Relaxed structures: amorphous SiO2/HfO2 with an oxide layer of 75% P and 25% B

Each slab has the added oxide between SiO2 below and HfO2 above. Learned potentials melted, quenched and relaxed it. DFT then relaxed only its middle, for up to 12 steps.

A slab (B2Hf24O114P6Si24), relaxed in r2SCAN:
170
Lattice="10.5 0 0 0 10.5 0 0 0 30" pbc="T T F"
O 0.84 8.941 5.243
O 9.098 7.178 5.485
O 3.725 9.862 5.506
O 5.346 7.885 5.562
O 8.989 4.465 5.747
O 6.382 10.398 5.697
O 1.665 0.791 5.81
O 8.192 1.866 5.902
O 4.191 5.452 5.938
Si 2.143 9.735 5.947
O 2.261 3.598 5.974
O 6.791 5.821 5.963
Si 9.937 8.491 6.022
Si 5.168 9.394 6.13
O 8.937 9.77 6.112
Si 8.383 5.905 6.232
Si 7.77 0.373 6.411
Si 5.375 6.476 6.361
Si 1.586 2.216 6.572
Si 9.028 3.075 6.599
O 0.037 2.566 6.778
Si 2.922 4.879 6.766
O 1.899 6.135 7.005
O 2.336 8.826 7.308
O 10.449 7.977 7.476
Si 1.474 7.513 7.785
O 5.347 9.317 7.758
O 8.534 5.994 7.857
O 7.542 0.557 8.006
O 2.355 1.893 7.958
O 5.153 6.781 7.958
O 8.458 3.424 8.097
O 3.437 4.273 8.197
Si 5.214 8.133 8.873
Si 2.932 2.97 9.012
Si 8.52 4.809 8.967
O 1.981 6.953 9.277
Si 7.915 0.772 9.603
O 4 8.862 9.657
O 7.105 5.116 9.777
O 6.534 7.841 9.751
O 9.543 0.537 9.924
O 3.944 2.103 9.894
O 9.148 8.509 9.918
O 1.289 9.515 9.865
O 1.679 3.401 9.954
O 9.663 4.991 10.091
O 7.318 2.118 10.301
O 4.5 6.168 10.261
Si 10.254 9.625 10.372
O 7.202 10.142 10.525
Si 2.927 6.544 10.585
Si 7.655 8.601 10.597
Si 2.759 9.249 10.613
Si 5.843 5.352 10.796
O 5.475 3.831 11.2
O 3.017 0.1 11.443
Si 3.699 1.562 11.419
Si 1.831 3.823 11.514
O 2.513 5.281 11.486
O 2.742 7.888 11.492
Si 6.337 2.506 11.558
Si 9.929 5.32 11.664
O 0.194 6.805 11.734
O 5.205 1.414 11.96
O 10.418 9.293 12.009
O 7.772 8.05 12.096
O 2.724 2.639 12.19
O 0.381 4.115 12.19
O 6.188 6.105 12.182
O 8.621 5.497 12.566
P 0.19 7.965 12.803
O 7.247 2.723 12.883
Si 7.523 6.659 12.908
O 1.436 8.096 13.646
O 9.63 7.63 13.843
P 6.879 2.759 14.44
O 5.86 3.999 14.478
O 7.286 6.853 14.514
O 6.024 1.473 14.655
O 5.597 8.666 14.777
O 8.068 2.924 15.264
O 5.123 6.118 15.302
P 6.061 7.368 15.384
Hf 0.521 7.638 15.522
B 5.6 4.794 15.593
O 1.805 5.966 15.808
Hf 5.86 0.04 16.034
O 9.704 8.927 16.251
O 2.252 0.734 16.387
O 1.916 8.736 16.354
O 7.746 10.313 16.571
O 0.698 3.856 16.687
O 10.004 0.846 16.842
O 5.793 4.374 16.827
O 10.135 6.191 16.76
O 6.426 7.622 16.844
O 4.153 9.622 16.793
P 0.925 5.36 16.907
P 2.676 9.89 17.007
P 9.181 10.094 17.071
O 5.483 1.274 17.434
Hf 1.067 2.056 17.432
O 1.515 5.593 18.317
O 2.574 2.509 18.52
O 2.273 9.905 18.498
O 9.271 9.718 18.563
O 7.544 5.981 18.746
Hf 6.202 4.41 18.775
O 7.524 2.578 18.922
Hf 6.077 7.571 18.929
O 5.022 5.925 19.138
O 6.714 9.717 19.092
Hf 5.926 1.159 19.322
O 0.098 2.015 19.28
O 4.507 8.449 19.742
O 5.023 3.076 19.775
O 10.059 7.16 20.146
Hf 1.168 5.988 20.244
O 4.22 0.71 20.337
B 0.399 1.125 20.294
Hf 3.196 2.599 20.345
O 9.904 4.483 20.341
Hf 8.292 9.666 20.344
Hf 8.774 2.726 20.432
Hf 3.07 9.451 20.351
Hf 8.537 5.993 20.453
O 7.326 7.798 20.745
O 1.674 0.902 20.787
O 9.775 0.672 20.893
O 7.293 0.882 20.915
O 2.063 4.248 20.907
O 7.325 4.264 20.866
O 1.985 7.758 20.875
O 3.188 2.534 22.546
O 8.436 2.546 22.537
O 3.189 6.04 22.544
O 8.439 6.032 22.537
O 3.186 9.537 22.545
O 8.434 9.533 22.537
O 0.662 2.539 22.732
O 5.91 2.539 22.732
O 0.665 6.04 22.737
O 5.913 6.037 22.73
O 0.66 9.539 22.731
O 5.908 9.539 22.733
Hf 1.779 0.788 23.028
Hf 7.026 0.788 23.02
Hf 1.782 4.288 23.028
Hf 7.033 4.288 23.023
Hf 1.781 7.789 23.03
Hf 7.028 7.788 23.02
Hf 4.447 2.536 24.128
Hf 9.694 2.538 24.121
Hf 4.45 6.036 24.126
Hf 9.694 6.036 24.123
Hf 4.444 9.536 24.128
Hf 9.692 9.536 24.12
O 0.343 0.788 24.549
O 3.153 0.787 24.499
O 8.402 0.789 24.485
O 3.158 4.29 24.498
O 8.405 4.29 24.498
O 3.156 7.79 24.501
O 5.598 7.787 24.549
O 8.404 7.785 24.489
O 5.596 0.788 24.552
O 0.347 4.286 24.552
O 5.6 4.287 24.55
O 0.344 7.789 24.553

A slab (B2Hf24O114P6Si24), relaxed in r2SCAN:
170
Lattice="10.5 0 0 0 10.5 0 0 0 30" pbc="T T F"
O 9.739 0.756 5.222
O 1.187 9.284 5.352
O 9.006 8.667 5.55
O 8.738 3.546 5.649
O 8.251 6.157 5.633
Si 10.173 9.781 5.808
O 2.245 6.961 6.009
O 3.973 8.956 5.951
O 6.047 0.08 6.067
Si 9.345 2.083 6.133
O 5.645 2.652 6.158
O 3.972 4.904 6.158
O 6.487 8.022 6.22
Si 2.411 8.58 6.223
Si 8.047 7.609 6.347
Si 8.325 4.835 6.57
Si 5.438 9.182 6.626
O 3.032 2.526 6.676
O 0.265 2.458 6.799
Si 4.377 3.445 6.79
Si 6.451 1.424 6.87
Si 2.793 5.747 6.937
O 8.058 1.578 6.993
Si 1.647 2.975 7.431
O 1.712 4.614 7.409
O 6.914 4.845 7.417
O 10.213 9.863 7.429
O 9.506 5.06 7.683
O 2.159 9.079 7.759
O 8.411 7.379 7.956
O 3.34 6.514 8.249
O 5.422 9.258 8.269
O 5.941 1.275 8.403
O 4.755 3.789 8.35
O 0.404 7.352 8.352
Si 0.667 8.96 8.373
Si 9.608 6.411 8.581
Si 6.05 4.673 8.798
O 1.731 2.239 8.86
Si 5.81 10.435 9.288
O 5.578 6.051 9.464
O 7.044 3.881 9.743
Si 4.018 6.41 9.756
O 0.572 9.487 9.932
O 7.25 10.044 9.916
O 9.702 5.91 10.113
Si 1.721 2.486 10.415
O 4.809 0.208 10.532
O 1.175 3.99 10.715
O 3.376 5.248 10.71
O 3.304 2.591 10.752
O 9.337 3.383 10.817
O 4.015 7.682 10.769
Si 7.762 3.306 11.036
Si 10.258 4.688 11.045
O 0.97 1.294 11.169
Si 7.651 0.231 11.325
O 7.317 1.803 11.269
Si 0.283 10.322 11.321
Si 3.725 3.918 11.548
O 9.185 10.458 11.549
O 5.296 3.996 11.827
Si 4.996 0.104 12.144
O 7.523 4.234 12.351
Si 4.175 7.884 12.398
O 6.561 10.229 12.441
O 10.322 5.292 12.514
B 6.232 4.433 12.726
O 3.983 9.48 12.673
O 0.724 9.756 12.761
O 4.639 1.517 12.906
O 3.045 3.507 13.031
O 5.583 7.475 13.048
O 2.899 7.091 13.097
P 3.57 2.227 13.804
O 5.935 5.008 13.896
O 2.494 1.211 14.068
Si 10.095 5.603 14.072
O 8.72 6.391 14.319
O 0.896 6.515 14.5
Hf 6.851 7.035 14.584
P 2.287 7.21 14.554
Hf 1.067 10.436 14.617
O 10.439 1.693 14.728
O 10.164 4.181 14.853
O 2.09 8.675 14.85
O 4.18 2.733 15.053
O 3.197 6.512 15.515
P 10.334 2.876 15.707
O 7.219 8.693 15.711
Hf 5.396 4.232 15.754
O 6.713 2.959 16.064
O 6.056 6.18 16.097
O 4.906 8.7 16.495
O 0.592 10.064 16.521
O 9.161 2.754 16.637
O 1.099 3.025 16.555
O 6.256 0.348 16.674
P 6.273 9.322 16.788
O 4.105 4.674 17.193
O 8.859 0.185 17.278
Hf 4.333 6.881 17.373
Hf 7.526 1.775 17.459
P 10.239 10.303 17.818
O 6.635 8.951 18.25
O 1.546 5.006 18.539
O 3.079 7.794 18.509
O 0.362 1.012 18.555
Hf 0.948 3.008 18.636
O 6.346 3.146 18.672
O 10.18 9.028 18.662
O 5.442 6.135 18.811
O 9.68 3.76 19.13
Hf 4.676 4.372 19.122
O 2.969 2.703 19.175
O 7.565 0.952 19.446
O 2.933 10.396 19.916
B 9.074 4.62 20.027
P 1.85 5.323 20.009
O 9.237 5.974 20.073
O 3.351 5.498 20.203
Hf 6.585 9.672 20.158
Hf 2.956 8.445 20.345
O 1.297 6.68 20.433
Hf 6.778 2.461 20.532
Hf 10.001 7.843 20.45
O 5.396 0.866 20.621
Hf 3.532 1.522 20.685
O 1.311 4.1 20.804
O 4.956 3.409 20.93
O 8.186 3.933 20.901
O 4.911 8.821 20.885
O 8.299 8.954 20.895
O 1.111 8.993 21.024
O 3.083 2.447 22.61
O 6.571 2.444 22.613
O 10.059 2.446 22.608
O 3.093 7.698 22.603
O 6.583 7.695 22.608
O 10.073 7.697 22.606
O 3.081 4.973 22.807
O 6.577 4.975 22.812
O 10.076 4.972 22.806
O 3.079 10.226 22.797
O 6.577 10.226 22.806
O 10.074 10.224 22.799
Hf 1.326 3.866 23.09
Hf 4.829 3.86 23.099
Hf 8.323 3.86 23.097
Hf 1.327 9.115 23.083
Hf 4.83 9.111 23.087
Hf 8.325 9.11 23.09
Hf 3.075 1.196 24.192
Hf 6.573 1.197 24.199
Hf 10.07 1.198 24.191
Hf 10.079 6.449 24.192
Hf 3.084 6.451 24.191
Hf 6.582 6.451 24.198
O 1.324 0.056 24.609
O 4.821 0.051 24.614
O 8.326 0.051 24.616
O 1.318 2.496 24.558
O 4.823 2.494 24.576
O 8.317 2.494 24.574
O 1.33 5.309 24.615
O 4.829 5.306 24.623
O 8.332 5.304 24.62
O 1.334 7.749 24.555
O 4.834 7.748 24.567
O 8.33 7.747 24.569

A slab (B2Hf24O114P6Si24), relaxed in r2SCAN:
170
Lattice="10.5 0 0 0 10.5 0 0 0 30" pbc="T T F"
O 8.508 2.124 5.416
O 8 7.351 5.427
O 0.157 7.94 5.383
O 2.84 7.321 5.466
O 0.565 1.267 5.57
O 5.411 6.386 5.631
O 2.162 9.77 5.58
O 5.884 2.443 5.655
O 3.276 1.653 5.787
O 7.429 4.682 5.784
O 9.048 9.944 5.782
Si 9.534 1 6.049
Si 1.643 8.293 5.963
Si 9.2 8.319 6.033
Si 7.337 3.072 6.089
Si 6.974 6.236 6.102
Si 1.981 0.748 6.196
Si 3.934 6.487 6.325
Si 4.66 1.943 6.605
O 3.195 5.057 6.55
O 4.979 0.571 7.421
O 9.196 7.953 7.636
O 1.437 8.235 7.56
O 9.583 1.3 7.652
O 7.467 2.858 7.697
O 4.41 3.12 7.694
O 7.012 6.582 7.704
O 1.915 0.639 7.841
Si 3.121 4.091 7.838
O 4.149 7.168 7.767
O 1.792 3.168 7.97
O 7.395 0.229 8.267
Si 8.22 1.629 8.455
Si 5.835 0.018 8.674
Si 8.152 7.243 8.664
Si 1.863 1.843 8.933
O 5.411 9.019 9.017
O 3.141 4.977 9.164
Si 4.411 7.781 9.214
Si 1.534 8.329 9.182
O 8.763 6.085 9.593
O 7.688 8.431 9.65
O 3.051 8.473 9.702
O 0.799 9.597 9.799
O 0.588 1.559 9.934
O 3.176 1.887 9.883
O 8.487 2.231 9.918
O 5.765 0.98 9.969
O 0.929 7.107 10.067
O 4.786 6.586 10.29
Si 3.782 5.312 10.602
Si 0.157 0.172 10.767
O 9.189 10.039 11.112
O 4.408 3.917 11.173
Si 8.774 5.919 11.217
Si 7.986 8.913 11.165
Si 3.664 2.46 11.332
Si 8.368 2.909 11.398
Si 6.125 0.874 11.545
O 7.986 4.494 11.451
O 2.559 5.722 11.577
Si 1.13 6.491 11.568
O 10.288 5.575 11.72
O 8.332 7.422 11.821
O 6.729 9.834 11.768
O 4.656 1.406 12.119
O 7.217 1.964 12.069
O 2.246 2.749 12.091
O 9.854 2.769 12.057
O 0.752 0.581 12.249
Si 0.786 2.192 12.505
O 1.113 7.346 12.948
O 0.82 2.707 14.092
O 7.357 5.785 14.137
O 9.158 8.195 14.51
O 8.197 3.405 14.829
Hf 0.442 6.925 14.754
P 8.211 4.879 14.917
O 9.679 5.442 15.094
O 3.619 9.288 15.432
P 1.257 2.305 15.479
O 7.027 9.395 15.502
O 1.241 0.813 15.612
P 8.452 8.809 15.678
O 2.611 2.878 15.878
O 1.964 5.988 15.861
O 0.746 8.304 16.119
O 5.205 4.763 16.166
O 9.133 10.166 16.176
O 0.132 2.921 16.404
O 7.685 5.188 16.629
Hf 7.087 0.478 16.814
O 5.468 1.653 16.835
B 2.724 6.183 16.92
O 8.5 7.842 16.9
P 3.583 9.044 16.864
Hf 4.245 3.165 17.043
Hf 0.627 9.955 16.979
P 6.266 5.258 17.155
O 3.243 7.468 17.312
O 8.391 2.033 17.355
P 9.808 2.457 17.68
O 4.863 9.142 17.727
O 2.526 9.827 17.718
O 5.973 6.603 17.843
O 3.141 5.2 17.858
O 0.09 1.282 18.271
O 6.089 4.154 18.315
O 7.352 9.8 18.383
O 9.882 3.713 18.535
O 10.198 9.291 18.69
O 3.319 2.856 18.822
Hf 8.751 7.916 18.895
Hf 4.538 7.601 19.135
O 0.142 6.797 19.617
O 8.172 6.039 19.654
Hf 3.206 4.783 19.924
O 2.556 6.887 19.855
O 5.157 0.827 20.018
B 1.312 7.491 20.028
Hf 6.666 4.802 20.204
Hf 9.981 4.853 20.179
O 4.962 5.931 20.202
Hf 10.366 0.091 20.267
Hf 6.865 10.356 20.268
O 8.56 0.914 20.381
Hf 3.472 1.632 20.414
O 1.579 1.044 20.495
O 5.274 8.709 20.55
O 1.399 4.125 20.59
O 8.362 3.76 20.749
O 1.219 8.688 20.671
O 8.335 8.774 20.659
O 4.719 3.477 20.758
O 3.181 4.884 22.336
O 6.678 4.891 22.334
O 10.18 4.885 22.331
O 3.182 10.133 22.335
O 6.679 10.14 22.332
O 10.176 10.136 22.332
O 3.179 2.355 22.528
O 6.678 2.363 22.526
O 10.18 2.358 22.528
O 3.179 7.605 22.529
O 6.679 7.613 22.533
O 10.179 7.608 22.523
Hf 1.43 3.472 22.817
Hf 4.928 3.476 22.817
Hf 8.43 3.476 22.815
Hf 1.43 8.721 22.815
Hf 4.928 8.725 22.819
Hf 8.43 8.726 22.816
Hf 3.179 0.886 23.919
Hf 6.678 0.89 23.916
Hf 10.178 0.887 23.918
Hf 3.178 6.136 23.921
Hf 6.678 6.139 23.921
Hf 10.178 6.138 23.915
O 1.429 2.033 24.347
O 4.928 2.035 24.343
O 8.428 2.037 24.341
O 1.429 4.842 24.289
O 4.93 4.843 24.292
O 8.429 4.844 24.289
O 1.426 7.284 24.344
O 4.927 7.285 24.348
O 8.432 7.287 24.343
O 1.427 10.092 24.286
O 4.93 10.094 24.293
O 8.429 10.094 24.291

A slab (B2Hf24O114P6Si24), relaxed in r2SCAN:
170
Lattice="10.5 0 0 0 10.5 0 0 0 30" pbc="T T F"
O 2.934 7.616 5.085
O 2.021 5.082 5.239
O 2.283 10.496 5.453
O 10.009 3.853 5.604
O 4.697 5.555 5.643
Si 3.159 6.142 5.769
O 1.854 2.555 5.858
O 7.084 4.106 5.859
Si 1.091 3.98 6.037
Si 2.674 8.983 5.967
O 6.705 0.15 6.217
Si 2.622 1.268 6.437
O 4.266 1.364 6.425
O 9.384 10.019 6.414
Si 8.585 3.684 6.45
Si 6.032 5.204 6.533
O 4.204 9.258 6.544
Si 5.177 0.056 6.824
O 8.49 2.088 6.794
O 6.965 6.523 6.787
O 1.292 8.655 6.798
Si 8.154 0.487 6.945
O 9.471 7.399 7.017
Si 10.236 8.835 7.21
O 2.877 6.383 7.356
O 1.141 4.42 7.603
O 8.774 4.814 7.631
Si 8.352 6.4 7.649
O 2.164 1.002 7.997
O 5.543 4.683 8.007
Si 2.068 5.465 8.419
O 5.476 10.496 8.387
O 8.065 0.122 8.523
O 10.206 9.215 8.79
O 3.328 4.752 9.193
O 8.1 6.74 9.194
Si 1.733 1.322 9.504
Si 4.895 4.924 9.504
Si 9.408 10.435 9.468
O 0.13 0.99 9.662
O 1.104 5.622 9.736
Si 4.647 0.081 9.848
O 1.671 2.901 9.851
O 3.027 0.473 10.12
O 5.064 6.407 10.186
O 4.859 9.064 10.348
O 5.477 3.818 10.549
Si 0.869 4.168 10.508
O 9.779 3.921 10.586
O 5.384 1.219 10.724
Si 8.195 6.756 10.801
O 8.903 10.008 10.935
Si 5.382 7.729 11.093
O 9.596 7.456 11.236
O 6.988 7.693 11.324
O 8.105 5.305 11.513
Si 5.188 2.582 11.602
B 8.893 4.192 11.602
Si 9.78 8.95 11.789
O 0.837 9.431 11.822
O 1.406 4.169 12.042
O 3.676 2.847 12.108
O 1.51 1.475 12.313
O 4.704 7.846 12.565
Si 2.209 2.913 12.675
O 8.753 3.345 12.651
Si 1.644 10.442 12.815
O 6.007 2.418 12.969
O 3.142 9.96 13.025
O 9.257 8.98 13.325
B 9.093 2.489 13.638
Si 4.39 9.076 13.593
O 5.596 10.104 13.859
O 8.385 1.377 13.969
O 0.834 10.406 14.244
O 2.134 3.115 14.303
O 10.234 2.69 14.387
Hf 6.527 1.322 14.569
Si 10.202 9.341 14.559
O 3.811 8.341 14.964
P 0.824 3.532 15.087
O 0.584 4.95 15.274
O 0.421 7.998 15.276
O 5.955 7.181 15.401
O 6.579 2.874 15.91
O 9.2 9.45 15.868
P 4.573 7.481 16.051
O 6.63 10.479 16.255
O 8.764 7.117 16.433
Hf 7.137 8.543 16.36
O 0.981 2.712 16.466
P 9.947 8.056 16.498
O 3.762 6.382 16.602
O 5.034 8.468 17.191
P 6.477 3.455 17.358
O 5.452 4.562 17.448
O 2.796 4.067 17.509
O 8.422 1.14 17.833
P 1.484 3.397 17.809
O 0.036 8.411 17.797
O 7.817 3.975 17.889
O 5.94 2.233 18.189
O 7.637 8.928 18.203
Hf 6.522 0.205 18.371
O 0.416 4.242 18.441
O 4.516 0.238 18.465
O 1.822 2.281 18.837
Hf 3.972 5.319 18.753
O 2.597 6.95 18.923
Hf 3.858 8.685 19.227
P 8.938 1.194 19.252
O 10.267 6.44 19.418
O 5.119 6.793 19.358
O 9.903 0.004 19.51
Hf 3.986 1.863 19.517
Hf 8.958 4.819 19.454
O 7.864 6.578 19.536
O 2.358 9.914 19.488
O 9.531 2.551 19.619
Hf 9.224 8.188 19.57
O 4.771 3.697 19.962
O 7.637 0.825 20.075
O 5.697 9.254 20.149
O 2.522 4.819 20.55
Hf 1.474 6.637 20.556
O 0.403 8.403 20.741
Hf 1.002 3.155 20.785
Hf 6.415 7.233 20.818
Hf 1.034 10.304 20.897
O 2.568 1.618 21.01
O 7.808 4.279 21.014
O 5.083 1.343 21.102
O 3.337 8.016 21.111
O 8.022 8.761 21.143
O 10.347 4.748 21.194
O 0.098 1.527 21.569
Hf 6.101 3.491 21.739
Hf 6.327 10.319 21.925
O 5.33 5.517 21.953
O 7.16 1.846 22.445
O 7.76 6.633 22.366
O 5.74 8.18 22.579
O 2.213 9.988 22.578
O 1.848 3.344 22.703
O 2.067 6.604 22.718
O 10.224 9.963 22.701
Hf 3.425 1.352 22.84
Hf 9.03 1.209 22.992
O 4.473 3.17 22.992
Hf 3.367 4.965 23.017
Hf 9.063 5.032 22.957
O 10.11 6.822 22.956
Hf 3.656 8.388 23.026
O 9.719 3.127 23.197
O 4.651 10.312 23.264
Hf 8.726 8.331 23.363
O 7.723 10.125 23.361
O 7.154 4.544 23.737
Hf 6.281 6.408 23.816
O 4.285 6.555 24.078
Hf 1.031 10.061 24.291
Hf 0.856 3.176 24.397
Hf 0.97 6.714 24.416
O 2.244 1.393 24.503
O 10.239 1.211 24.685
O 2.236 4.819 24.726
O 10.26 5.002 24.738
O 2.325 8.44 24.657
O 7.556 7.535 24.768
O 10.297 8.472 24.841

A slab (B2Hf24O114P6Si24), relaxed in r2SCAN:
170
Lattice="10.5 0 0 0 10.5 0 0 0 30" pbc="T T F"
O 0.076 7.246 5.293
O 2.615 6.814 5.469
O 7.717 6.801 5.822
O 3.907 4.44 5.874
O 1.752 9.341 5.935
O 5.443 2.107 5.96
O 6.523 4.466 6.011
Si 1.427 7.761 6.045
O 3.986 0.092 6.119
O 5.176 6.732 6.111
Si 9.23 7.217 6.222
Si 3.738 6.014 6.301
O 6.92 10.473 6.305
Si 5.208 3.607 6.437
O 9.103 8.836 6.408
Si 5.449 0.635 6.639
Si 6.545 5.991 6.578
Si 2.524 10.424 6.867
O 1.488 1.186 7.093
Si 8.323 10.082 7.076
O 9.348 0.839 7.278
O 10.342 3.313 7.307
O 9.539 5.99 7.266
O 1.266 7.563 7.661
Si 0.108 1.765 7.787
O 3.376 6.123 7.886
O 5.057 3.62 8.053
Si 10.142 4.735 8.087
O 6.45 5.825 8.229
O 5.37 0.556 8.258
O 2.964 9.984 8.385
O 7.96 9.428 8.502
O 1.083 5.178 8.697
Si 2.001 6.512 8.658
Si 5.653 4.68 9.116
Si 4.172 0.146 9.264
O 0.132 1.814 9.399
O 9.286 4.367 9.45
Si 8.611 9.042 9.917
O 6.853 4.122 10.008
O 9.68 7.831 10.036
O 3.519 1.372 10.069
O 2.414 7.135 10.08
O 4.446 4.867 10.194
O 4.896 9.643 10.29
O 9.558 10.232 10.436
Si 8.24 4.585 10.688
Si 10.305 1.098 10.819
O 7.262 8.612 10.753
O 8.566 6.042 11.272
Si 6.121 9.567 11.341
O 1.266 1.049 11.528
Si 2.805 1.523 11.519
Si 9.672 7.15 11.538
Si 4.062 4.389 11.715
Si 2.302 6.938 11.682
O 6.891 0.414 11.757
O 9.244 1.722 11.861
O 3.083 3.071 11.876
O 0.712 6.788 11.95
O 8.05 3.898 12.14
O 3.193 5.699 12.208
O 3.581 0.329 12.401
O 2.855 8.374 12.374
O 5.406 4.019 12.51
O 9.049 8.193 12.601
O 5.271 9.005 12.67
Si 8.035 1.066 12.758
P 3.805 9.429 13.001
Si 6.856 3.683 13.211
O 7.161 2.122 13.602
O 8.735 10.454 13.715
Si 9.122 8.924 14.038
O 9.772 6.079 14.251
O 6.905 4.588 14.541
O 1.849 6.522 14.514
O 0.177 8.477 14.505
O 3.668 9.486 14.509
O 2.175 1.049 14.671
P 0.297 6.943 14.808
O 8.172 8.338 15.227
O 5.099 3.371 15.442
P 3.084 0.292 15.525
B 6.135 4.329 15.665
O 4.506 1 15.763
P 2.126 6.26 16.093
O 0.626 6.799 16.377
O 3.189 7.313 16.442
O 2.394 4.879 16.492
P 4.731 2.361 16.604
P 8.165 8.999 16.701
O 9.389 9.914 16.715
O 2.696 10.052 16.746
O 6.314 4.887 16.844
O 6.76 9.571 16.832
O 3.415 2.671 17.257
O 5.957 2.24 17.475
B 3.968 7.274 17.63
O 8.426 8.036 17.877
O 4.455 8.421 18.132
O 4.048 6.123 18.323
O 8.358 2.959 18.6
O 0.986 3.099 18.618
O 1.159 8.395 18.632
O 1.048 0.4 18.674
Hf 6.64 4.105 18.723
Hf 2.738 4.21 18.745
O 4.51 0.425 18.826
O 8.225 5.487 18.759
O 1.074 5.597 18.773
Hf 9.957 9.611 18.84
O 8.056 0.065 18.916
Hf 2.739 9.737 18.921
Hf 6.178 9.781 18.865
O 4.679 3.79 19.203
Hf 9.903 4.25 19.162
O 6.353 8.09 19.955
Hf 8.079 6.891 20.142
Hf 8.169 1.631 20.211
Hf 1.084 1.726 20.21
Hf 4.567 6.86 20.24
Hf 1.132 7.009 20.159
O 9.726 8.092 20.211
Hf 4.653 1.939 20.256
O 2.788 2.843 20.335
O 2.994 8.151 20.301
O 6.525 2.803 20.386
O 6.307 5.604 20.538
O 9.909 0.298 20.625
O 9.867 2.869 20.622
O 2.899 5.583 20.607
O 2.735 0.326 20.661
O 6.282 0.341 20.666
O 9.866 5.618 20.701
O 1.099 1.485 22.315
O 4.589 1.485 22.314
O 8.095 1.48 22.312
O 1.102 6.732 22.296
O 4.585 6.733 22.297
O 8.095 6.726 22.294
O 1.097 4.203 22.507
O 4.597 4.204 22.508
O 8.096 4.198 22.498
O 1.1 9.457 22.497
O 4.595 9.457 22.497
O 8.097 9.453 22.491
Hf 2.847 0.076 22.795
Hf 6.347 0.07 22.79
Hf 9.848 0.07 22.79
Hf 2.846 5.32 22.786
Hf 6.347 5.314 22.781
Hf 9.847 5.314 22.781
Hf 1.097 2.733 23.902
Hf 4.596 2.734 23.901
Hf 8.097 2.731 23.898
Hf 1.099 7.98 23.882
Hf 4.595 7.982 23.883
Hf 8.097 7.979 23.877
O 6.345 6.686 24.248
O 9.848 6.683 24.249
O 2.846 1.438 24.277
O 6.347 1.435 24.267
O 9.847 1.433 24.27
O 2.847 3.882 24.32
O 6.35 3.88 24.32
O 9.843 3.878 24.319
O 2.845 6.688 24.261
O 2.847 9.13 24.314
O 6.349 9.126 24.309
O 9.845 9.123 24.307
